Relaxed structures: H in Pt

A learned potential found and relaxed each structure, and DFT relaxed its atoms further wherever its forces called for that.

A periodic bicrystal of Pt with high-angle grain boundaries, with one H atom (HPt96), relaxed in r2SCAN:
97
Lattice="8.3576 0 0 0 8.3576 0 0 -0.8358 21.7002" pbc="T T T"
Pt 0.687 1.142 0.404
Pt 3.474 1.142 0.404
Pt 6.259 1.142 0.4
Pt 2.081 3.477 0.986
Pt 4.867 3.477 0.984
Pt 7.652 3.477 0.984
Pt 0.687 5.88 1.6
Pt 3.474 5.88 1.6
Pt 6.259 5.878 1.597
Pt 2.081 8.199 2.388
Pt 4.868 8.199 2.387
Pt 7.651 8.199 2.387
Pt 0.688 2.106 3.055
Pt 3.474 2.106 3.055
Pt 6.259 2.106 3.053
Pt 2.081 4.439 3.563
Pt 4.866 4.438 3.562
Pt 7.652 4.438 3.562
Pt 0.687 6.738 4.188
Pt 3.475 6.738 4.188
Pt 6.259 6.736 4.187
Pt 2.081 2.551 5.361
Pt 4.867 2.551 5.362
Pt 7.652 2.551 5.362
Pt 0.687 0.255 6.008
Pt 3.474 0.255 6.008
Pt 6.259 0.254 6.007
Pt 2.081 6.273 6.497
Pt 4.867 6.273 6.503
Pt 7.652 6.273 6.503
Pt 0.687 4.012 7.168
Pt 3.474 4.012 7.168
Pt 6.259 4.012 7.17
Pt 2.081 1.699 7.957
Pt 4.867 1.698 7.959
Pt 7.652 1.698 7.959
Pt 0.687 7.698 8.585
Pt 3.474 7.698 8.585
Pt 6.259 7.696 8.586
Pt 2.081 5.365 9.135
Pt 4.867 5.361 9.144
Pt 7.652 5.361 9.144
Pt 0.688 3.078 9.886
Pt 3.473 3.078 9.886
Pt 6.259 3.076 9.891
Pt 2.081 0.765 10.559
Pt 4.868 0.763 10.561
Pt 7.65 0.763 10.561
Pt 0.689 6.762 11.13
Pt 3.473 6.762 11.13
Pt 6.259 6.761 11.134
Pt 2.081 4.459 11.809
Pt 4.866 4.456 11.813
Pt 7.653 4.456 11.813
Pt 0.682 2.161 12.539
Pt 3.479 2.161 12.539
Pt 6.259 2.164 12.554
Pt 2.081 -0.169 13.106
Pt 4.87 -0.169 13.109
Pt 7.649 -0.169 13.109
Pt 0.685 5.842 13.745
Pt 3.476 5.842 13.745
Pt 6.259 5.835 13.746
Pt 2.081 3.501 14.482
Pt 4.872 3.524 14.527
Pt 7.647 3.524 14.527
Pt 0.679 1.247 15.189
Pt 3.482 1.247 15.189
Pt 6.259 1.278 15.205
Pt 2.081 7.29 15.693
Pt 4.873 7.294 15.698
Pt 7.646 7.294 15.698
H 2.081 3.824 16.167
Pt 0.647 5.015 16.38
Pt 3.514 5.015 16.38
Pt 6.259 4.999 16.356
Pt 2.081 0.81 17.52
Pt 4.864 0.815 17.522
Pt 7.655 0.815 17.522
Pt 0.679 3.104 18.202
Pt 3.483 3.104 18.202
Pt 6.259 3.11 18.165
Pt 2.081 5.443 18.696
Pt 4.871 5.442 18.689
Pt 7.648 5.442 18.689
Pt 0.687 -0.644 19.335
Pt 3.475 -0.644 19.335
Pt 6.259 -0.644 19.33
Pt 2.081 1.664 20.136
Pt 4.869 1.666 20.132
Pt 7.65 1.666 20.132
Pt 0.687 4.072 20.764
Pt 3.474 4.072 20.764
Pt 6.259 4.067 20.753
Pt 2.081 6.415 21.329
Pt 4.868 6.413 21.326
Pt 7.651 6.413 21.326

A periodic bicrystal of Pt with high-angle grain boundaries, with one H atom (HPt95), relaxed in r2SCAN:
96
Lattice="8.3576 0 0 0 8.3576 0 0 -0.8358 21.7002" pbc="T T T"
Pt 0.696 1.146 0.39
Pt 3.466 1.146 0.39
Pt 6.26 1.107 0.363
H 6.26 4.453 0.376
Pt 2.081 3.503 0.946
Pt 4.854 3.479 0.913
Pt 7.666 3.479 0.913
Pt 6.26 5.885 1.529
Pt 0.687 5.872 1.569
Pt 3.475 5.872 1.569
Pt 2.081 8.163 2.373
Pt 4.872 8.158 2.352
Pt 7.648 8.158 2.352
Pt 0.695 2.053 3.044
Pt 3.467 2.053 3.044
Pt 6.26 2.085 2.997
Pt 2.081 4.415 3.527
Pt 4.861 4.416 3.505
Pt 7.659 4.416 3.505
Pt 0.682 6.706 4.188
Pt 3.48 6.706 4.188
Pt 6.26 6.707 4.2
Pt 4.876 2.551 5.337
Pt 7.644 2.551 5.337
Pt 2.081 2.557 5.352
Pt 6.26 0.249 6.002
Pt 0.688 0.253 5.993
Pt 3.474 0.253 5.993
Pt 2.081 6.274 6.505
Pt 4.866 6.273 6.511
Pt 7.654 6.273 6.511
Pt 0.688 4.008 7.163
Pt 3.475 4.008 7.163
Pt 6.26 4.009 7.161
Pt 2.081 1.694 7.954
Pt 4.867 1.697 7.95
Pt 7.653 1.697 7.95
Pt 0.688 7.696 8.588
Pt 3.474 7.696 8.588
Pt 6.26 7.697 8.593
Pt 4.867 5.356 9.149
Pt 7.653 5.356 9.149
Pt 2.081 5.358 9.151
Pt 0.688 3.068 9.893
Pt 3.474 3.068 9.893
Pt 6.26 3.069 9.893
Pt 2.081 0.757 10.571
Pt 4.867 0.759 10.573
Pt 7.653 0.759 10.573
Pt 0.688 6.757 11.145
Pt 3.475 6.757 11.145
Pt 6.26 6.756 11.145
Pt 2.081 4.446 11.823
Pt 4.867 4.445 11.824
Pt 7.653 4.445 11.824
Pt 0.688 2.158 12.568
Pt 3.474 2.158 12.568
Pt 6.26 2.158 12.57
Pt 2.081 -0.179 13.129
Pt 4.866 -0.184 13.129
Pt 7.654 -0.184 13.129
Pt 0.687 5.82 13.763
Pt 3.475 5.82 13.763
Pt 6.26 5.814 13.768
Pt 2.081 3.512 14.55
Pt 4.873 3.509 14.559
Pt 7.647 3.509 14.559
Pt 0.688 1.246 15.21
Pt 3.474 1.246 15.21
Pt 6.26 1.236 15.203
Pt 2.081 7.265 15.719
Pt 4.869 7.267 15.726
Pt 7.651 7.267 15.726
Pt 0.681 4.972 16.371
Pt 3.481 4.972 16.371
Pt 6.26 4.971 16.401
Pt 2.081 0.805 17.526
Pt 4.873 0.827 17.53
Pt 7.647 0.827 17.53
Pt 0.682 3.099 18.176
Pt 3.48 3.099 18.176
Pt 6.26 3.135 18.271
Pt 2.081 5.412 18.692
Pt 4.888 5.421 18.719
Pt 7.632 5.421 18.719
Pt 0.693 -0.67 19.335
Pt 3.469 -0.67 19.335
Pt 6.26 -0.65 19.334
Pt 2.081 1.678 20.116
Pt 4.879 1.679 20.12
Pt 7.641 1.679 20.12
Pt 0.624 4.061 20.727
Pt 3.538 4.061 20.727
Pt 2.081 6.379 21.314
Pt 4.891 6.352 21.281
Pt 7.629 6.352 21.281

A periodic bicrystal of Pt with high-angle grain boundaries, with one H atom (HPt100), relaxed in r2SCAN:
101
Lattice="8.3576 -2.7859 0 2.7859 8.3576 0 0 0 20.2547" pbc="T T T"
Pt 0.006 0.019 0.024
Pt 2.772 0.008 0.021
Pt 5.567 0.038 0.023
Pt 8.372 -0.006 0.023
Pt 2.81 2.811 0.021
Pt 5.575 2.8 0.024
Pt 8.342 2.789 0.028
Pt 2.781 5.609 0.017
Pt 5.586 5.567 0.017
Pt 8.383 5.601 0.028
Pt 4.182 -1.376 1.925
Pt 1.399 4.194 1.925
Pt 7.023 -1.377 2.002
Pt 1.398 1.356 2.001
Pt 6.916 1.41 2.002
Pt 4.183 1.463 2.001
Pt 6.968 4.142 2.001
Pt 4.236 4.196 1.997
Pt 9.757 4.248 2.001
Pt 4.132 6.98 1.997
Pt 2.85 0.026 3.899
Pt 5.586 -0.043 3.899
Pt 8.353 0.075 3.899
Pt 2.731 2.793 3.899
Pt 8.423 2.812 3.899
Pt 2.802 5.53 3.898
Pt 5.566 5.646 3.898
Pt 8.302 5.578 3.899
Pt 0.005 0.015 4.248
Pt 5.576 2.803 4.248
Pt 4.183 -1.377 5.909
Pt 1.399 4.196 5.909
Pt 8.041 -0.861 6.258
Pt 1.913 0.338 6.258
Pt 5.898 0.894 6.258
Pt 3.668 2.48 6.258
Pt 7.484 3.125 6.258
Pt 5.254 4.712 6.259
Pt 9.24 5.265 6.258
Pt 3.113 6.464 6.259
Pt 6.091 -1.066 8.155
Pt 0.007 0.016 8.233
Pt 3.873 0.531 8.156
Pt 7.848 1.099 8.155
Pt 1.709 2.287 8.156
Pt 5.575 2.803 8.233
Pt 9.446 3.316 8.157
Pt 3.307 4.505 8.16
Pt 7.279 5.074 8.157
Pt 5.061 6.671 8.16
Pt 4.184 -1.374 10.133
Pt 8.105 -0.808 10.134
Pt 1.965 0.277 10.136
Pt 5.834 0.84 10.134
Pt 3.616 2.542 10.136
Pt 7.536 3.058 10.129
Pt 1.398 4.192 10.133
Pt 5.318 4.763 10.14
Pt 9.189 5.332 10.129
Pt 3.049 6.413 10.14
Pt 8.36 -2.762 12.036
Pt 5.579 2.794 12.036
Pt 6.09 -1.062 12.113
Pt 3.872 0.533 12.119
Pt 7.849 1.095 12.113
Pt 1.709 2.286 12.119
Pt 9.441 3.318 12.103
Pt 3.303 4.501 12.115
Pt 7.283 5.073 12.103
Pt 5.065 6.675 12.115
Pt 8.04 -0.86 14.022
Pt 1.916 0.339 14.024
Pt 5.899 0.892 14.022
Pt 3.666 2.48 14.024
Pt 7.506 3.108 14.014
Pt 5.306 4.683 13.997
Pt 9.219 5.282 14.014
Pt 3.062 6.493 13.997
Pt 4.199 -1.366 14.372
Pt 9.74 1.399 14.372
H 4.184 5.588 15.206
Pt 8.356 -2.752 16.04
Pt 5.583 2.784 16.04
Pt 2.848 0.028 16.388
Pt 5.587 -0.042 16.39
Pt 8.352 0.075 16.39
Pt 2.733 2.791 16.388
Pt 8.395 2.812 16.398
Pt 2.743 5.537 16.415
Pt 5.624 5.639 16.415
Pt 8.33 5.578 16.398
Pt 7.026 -1.374 18.299
Pt 1.4 1.357 18.293
Pt 6.913 1.407 18.299
Pt 4.182 1.462 18.293
Pt 6.973 4.141 18.309
Pt 4.237 4.19 18.297
Pt 9.752 4.25 18.309
Pt 4.131 6.986 18.297
Pt 4.19 -1.372 18.376
Pt 9.749 1.404 18.376

A periodic bicrystal of Pt with high-angle grain boundaries, with one H atom (HPt100), relaxed in r2SCAN:
101
Lattice="8.3576 -2.7859 0 2.7859 8.3576 0 0 0 20.2547" pbc="T T T"
Pt 8.351 -2.756 0.013
Pt 2.757 0.022 0.013
Pt 5.552 0.049 0.014
Pt 8.358 0.009 0.012
Pt 2.797 2.828 0.009
Pt 5.563 2.817 0.009
Pt 8.332 2.803 0.014
Pt 2.771 5.622 0.01
Pt 5.577 5.583 0.012
Pt 8.371 5.611 0.013
Pt 4.171 -1.365 1.915
Pt 9.744 1.421 1.914
Pt 7.011 -1.365 1.991
Pt 1.386 1.369 1.991
Pt 6.903 1.421 1.989
Pt 4.17 1.477 1.989
Pt 4.225 4.208 1.988
Pt 6.957 4.153 1.989
Pt 9.744 4.26 1.989
Pt 4.119 6.994 1.99
Pt 2.838 0.038 3.889
Pt 5.574 -0.033 3.887
Pt 8.34 0.086 3.888
Pt 2.721 2.805 3.889
Pt 8.409 2.822 3.887
Pt 2.788 5.54 3.888
Pt 8.292 5.588 3.888
Pt 5.554 5.656 3.889
Pt 8.351 -2.761 4.238
Pt 5.564 2.811 4.237
Pt 4.172 -1.369 5.898
Pt 9.743 1.418 5.899
Pt 8.03 -0.854 6.247
Pt 1.902 0.345 6.249
Pt 5.887 0.901 6.248
Pt 3.656 2.487 6.249
Pt 7.474 3.131 6.248
Pt 5.243 4.717 6.249
Pt 9.229 5.272 6.247
Pt 3.102 6.471 6.249
Pt 6.079 -1.059 8.144
Pt 3.862 0.538 8.146
Pt 7.834 1.105 8.146
Pt 1.696 2.294 8.148
Pt 9.432 3.321 8.147
Pt 3.293 4.509 8.148
Pt 7.267 5.077 8.144
Pt 5.049 6.675 8.148
Pt 8.351 -2.763 8.219
Pt 5.564 2.808 8.225
Pt 4.176 -1.374 10.118
Pt 8.087 -0.803 10.124
Pt 1.952 0.28 10.119
Pt 5.824 0.847 10.127
Pt 9.739 1.412 10.125
Pt 3.604 2.55 10.131
Pt 7.526 3.065 10.127
Pt 5.306 4.765 10.128
Pt 9.178 5.335 10.119
Pt 3.032 6.415 10.123
Pt 8.344 -2.766 12.027
Pt 5.565 2.807 12.037
Pt 6.081 -1.059 12.107
Pt 3.865 0.53 12.098
Pt 7.834 1.106 12.111
Pt 1.683 2.284 12.094
Pt 9.434 3.322 12.105
Pt 3.289 4.506 12.109
Pt 7.276 5.079 12.095
Pt 5.044 6.686 12.08
Pt 8.037 -0.857 14.009
Pt 1.893 0.315 14.005
Pt 5.894 0.902 14.019
Pt 3.607 2.436 13.999
Pt 7.481 3.132 14.012
Pt 5.289 4.789 13.988
Pt 9.223 5.278 14.01
Pt 3.089 6.465 14.007
Pt 4.187 -1.351 14.362
Pt 9.737 1.417 14.365
H 4.478 3.616 15.058
Pt 8.346 -2.761 16.023
Pt 5.636 2.771 16.119
Pt 5.572 -0.04 16.381
Pt 2.83 0.052 16.378
Pt 8.323 0.084 16.376
Pt 2.685 2.801 16.396
Pt 8.43 2.831 16.379
Pt 2.793 5.552 16.385
Pt 8.301 5.59 16.381
Pt 5.572 5.684 16.397
Pt 7.008 -1.366 18.288
Pt 1.376 1.369 18.29
Pt 6.909 1.417 18.292
Pt 4.164 1.473 18.291
Pt 4.226 4.212 18.285
Pt 6.97 4.161 18.295
Pt 9.749 4.262 18.29
Pt 4.121 6.999 18.288
Pt 4.175 -1.358 18.364
Pt 9.74 1.425 18.361

A periodic bicrystal of Pt with high-angle grain boundaries, with one H atom (HPt100), relaxed in r2SCAN:
101
Lattice="8.3576 -2.7859 0 2.7859 8.3576 0 0 0 20.2547" pbc="T T T"
Pt 8.347 -2.774 0.027
Pt 2.754 0.004 0.025
Pt 5.549 0.03 0.018
Pt 8.354 -0.01 0.023
Pt 2.794 2.814 0.027
Pt 5.561 2.797 0.019
Pt 8.327 2.786 0.025
Pt 2.764 5.607 0.025
Pt 5.572 5.564 0.027
Pt 8.37 5.59 0.024
Pt 4.173 -1.38 1.925
Pt 9.742 1.406 1.927
Pt 7.008 -1.379 2.002
Pt 1.384 1.354 2.002
Pt 6.901 1.404 2
Pt 4.171 1.459 2
Pt 6.958 4.137 2.001
Pt 4.226 4.19 2.002
Pt 9.744 4.246 2.004
Pt 4.119 6.977 2.003
Pt 2.839 0.022 3.899
Pt 5.574 -0.043 3.9
Pt 8.34 0.073 3.9
Pt 2.722 2.788 3.9
Pt 8.412 2.808 3.898
Pt 2.791 5.526 3.9
Pt 5.557 5.643 3.899
Pt 8.294 5.575 3.901
Pt 8.356 -2.771 4.25
Pt 5.57 2.798 4.25
Pt 4.179 -1.378 5.91
Pt 9.75 1.407 5.909
Pt 8.038 -0.862 6.262
Pt 1.912 0.338 6.261
Pt 5.896 0.891 6.261
Pt 3.665 2.479 6.26
Pt 7.482 3.123 6.26
Pt 5.253 4.709 6.261
Pt 9.237 5.266 6.26
Pt 3.112 6.464 6.258
Pt 6.092 -1.067 8.161
Pt 0.005 0.014 8.233
Pt 3.873 0.53 8.158
Pt 7.847 1.099 8.159
Pt 1.708 2.286 8.159
Pt 5.575 2.801 8.236
Pt 9.444 3.317 8.155
Pt 3.305 4.505 8.156
Pt 7.279 5.072 8.158
Pt 5.062 6.669 8.158
Pt 4.184 -1.379 10.135
Pt 8.109 -0.809 10.135
Pt 1.968 0.271 10.136
Pt 5.833 0.843 10.14
Pt 3.616 2.545 10.138
Pt 7.537 3.062 10.137
Pt 1.401 4.199 10.132
Pt 5.317 4.764 10.137
Pt 9.189 5.325 10.134
Pt 3.048 6.413 10.136
Pt 0.007 0.013 12.041
Pt 5.575 2.81 12.041
Pt 6.099 -1.078 12.099
Pt 3.872 0.53 12.118
Pt 7.855 1.104 12.108
Pt 1.706 2.286 12.107
Pt 9.443 3.32 12.122
Pt 3.302 4.513 12.114
Pt 7.28 5.073 12.116
Pt 5.059 6.674 12.114
Pt 8.058 -0.863 14.015
Pt 1.922 0.336 14.021
Pt 5.924 0.87 13.976
Pt 3.637 2.515 14.007
Pt 7.483 3.136 14.026
Pt 5.251 4.731 14.015
Pt 9.237 5.281 14.019
Pt 3.105 6.467 14.024
Pt 4.169 -1.391 14.367
Pt 9.739 1.416 14.375
H 5.058 1.36 15.497
Pt 8.351 -2.771 16.033
Pt 5.571 2.926 16.09
Pt 5.57 -0.106 16.404
Pt 2.814 0.033 16.404
Pt 8.336 0.061 16.391
Pt 2.71 2.804 16.395
Pt 8.407 2.795 16.392
Pt 2.78 5.539 16.392
Pt 8.284 5.538 16.384
Pt 5.537 5.68 16.391
Pt 7.007 -1.393 18.299
Pt 1.379 1.361 18.303
Pt 6.899 1.398 18.296
Pt 4.161 1.461 18.306
Pt 6.955 4.139 18.302
Pt 4.213 4.207 18.306
Pt 9.738 4.241 18.298
Pt 4.11 6.987 18.305
Pt 9.736 1.407 18.374
Pt 6.949 6.967 18.377

A periodic bicrystal of Pt with high-angle grain boundaries, with one H atom (HPt99), relaxed in r2SCAN:
100
Lattice="8.3576 -2.7859 0 2.7859 8.3576 0 0 0 20.2547" pbc="T T T"
Pt 8.348 -2.783 0.045
Pt 2.762 -0.004 0.032
Pt 5.561 0.018 0.042
Pt 8.37 -0.015 0.035
Pt 2.819 2.804 0.028
Pt 5.577 2.781 0.036
Pt 8.34 2.786 0.045
Pt 2.787 5.599 0.036
Pt 5.598 5.55 0.038
Pt 8.381 5.582 0.046
Pt 1.404 4.187 1.934
Pt 4.19 -1.397 1.959
Pt 7.005 -1.414 2.042
Pt 1.391 1.352 2.008
Pt 4.18 1.44 2.028
Pt 6.909 1.381 2.021
Pt 6.986 4.136 2.042
Pt 4.248 4.178 2.02
Pt 4.134 6.967 2.013
Pt 9.746 4.241 2.055
Pt 5.58 -0.114 3.929
Pt 2.826 0.01 3.922
Pt 8.356 0.052 3.923
Pt 2.718 2.786 3.923
Pt 8.411 2.767 3.913
Pt 2.813 5.526 3.92
Pt 5.594 5.633 3.909
Pt 8.324 5.489 4.143
Pt 0.009 0.009 4.299
Pt 5.557 2.764 4.257
H 9.661 5.535 5.185
Pt 9.759 1.485 5.931
Pt 4.164 -1.387 5.964
Pt 7.442 3.165 6.241
Pt 8.042 -0.854 6.295
Pt 1.909 0.357 6.295
Pt 5.879 0.864 6.275
Pt 3.658 2.488 6.288
Pt 5.247 4.71 6.268
Pt 3.122 6.497 6.275
Pt 9.423 3.416 8.044
Pt 6.092 -1.109 8.103
Pt 7.847 1.134 8.148
Pt 7.308 5.099 8.085
Pt 8.32 -2.764 8.194
Pt 3.888 0.537 8.189
Pt 1.699 2.293 8.184
Pt 5.572 2.826 8.245
Pt 3.266 4.537 8.16
Pt 5.055 6.676 8.183
Pt 4.199 -1.384 10.125
Pt 8.087 -0.804 10.117
Pt 5.841 0.865 10.146
Pt 9.735 1.427 10.138
Pt 3.604 2.565 10.146
Pt 7.543 3.096 10.1
Pt 9.181 5.335 10.1
Pt 3.018 6.433 10.122
Pt 1.972 0.276 10.155
Pt 5.292 4.779 10.15
Pt 8.354 -2.766 12.039
Pt 5.57 2.827 12.046
Pt 6.095 -1.066 12.11
Pt 3.878 0.532 12.124
Pt 7.836 1.112 12.113
Pt 1.696 2.287 12.123
Pt 9.428 3.333 12.114
Pt 3.277 4.521 12.131
Pt 7.277 5.082 12.115
Pt 5.056 6.675 12.124
Pt 8.034 -0.856 14.026
Pt 1.912 0.337 14.026
Pt 5.889 0.892 14.017
Pt 3.658 2.484 14.03
Pt 7.484 3.13 14.029
Pt 5.246 4.716 14.022
Pt 9.23 5.277 14.027
Pt 3.096 6.469 14.035
Pt 4.18 -1.379 14.389
Pt 9.745 1.406 14.38
Pt 8.355 -2.774 16.043
Pt 5.575 2.798 16.037
Pt 2.836 0.015 16.401
Pt 5.583 -0.043 16.394
Pt 8.349 0.063 16.402
Pt 2.727 2.783 16.397
Pt 8.413 2.803 16.399
Pt 2.795 5.523 16.399
Pt 5.562 5.633 16.396
Pt 8.301 5.571 16.399
Pt 7.014 -1.388 18.307
Pt 1.392 1.347 18.308
Pt 4.182 1.448 18.3
Pt 6.917 1.395 18.31
Pt 6.97 4.129 18.307
Pt 4.242 4.183 18.301
Pt 9.751 4.239 18.305
Pt 4.126 6.969 18.309
Pt 4.179 -1.387 18.381
Pt 1.401 4.191 18.382
